Relaxed point defects in HfTi3N2 (Amm2)

Each is one defect in a periodic cell, named by the atoms that it adds and removes. Nearby atoms may have rearranged, and its site needn't be the most stable one. Unless it was free, the lattice is the bulk crystal's, which may come from another functional.

One N vacancy (Hf8N15Ti24), relaxed in r2SCAN:
47
Lattice="6.1717 6.9946 0 6.1717 -6.9946 0 -6.1717 0 -7.2578" pbc="T T T"
Hf 6.172 0 -7.255
Ti 1.539 -4.901 -5.776
N 0 -3.497 -5.818
N 3.086 -3.497 -5.823
Ti 4.633 -2.094 -5.776
Ti 4.633 2.094 -5.776
N 0 3.497 -5.818
N 3.086 3.497 -5.823
Ti 1.539 4.901 -5.776
Ti -1.534 -2.09 -5.745
Ti 1.534 -2.09 -5.745
N -4.633 0 -5.655
N -1.543 0 -5.694
N 1.543 0 -5.694
N 4.633 0 -5.655
Ti -1.534 2.09 -5.745
Ti 1.534 2.09 -5.745
Ti -3.1 0 -4.264
Ti 0 0 -4.287
Ti 3.1 0 -4.264
Ti 6.172 0 -4.239
Hf 3.086 -3.497 -3.628
Hf 6.172 -3.458 -3.614
Hf 3.086 3.497 -3.628
Hf 6.172 3.458 -3.614
N 0 0 -2.196
N 3.034 0 -2.191
N 9.309 0 -2.191
Ti 4.628 -5.584 -2.135
Ti 1.544 -1.41 -2.135
Ti 4.536 -1.427 -2.13
Ti 7.807 -1.427 -2.13
Ti 1.544 1.41 -2.135
Ti 4.536 1.427 -2.13
Ti 7.807 1.427 -2.13
Ti 4.628 5.584 -2.135
N 1.536 -3.498 -2.041
N 4.635 -3.497 -2.041
N 1.536 3.498 -2.041
N 4.635 3.497 -2.041
Ti 6.172 -3.467 -0.653
Ti 6.172 3.467 -0.653
Ti 3.086 -3.497 -0.648
Ti 3.086 3.497 -0.648
Hf 3.094 0 -0.007
Hf 6.172 0 -0.05
Hf 9.249 0 -0.007
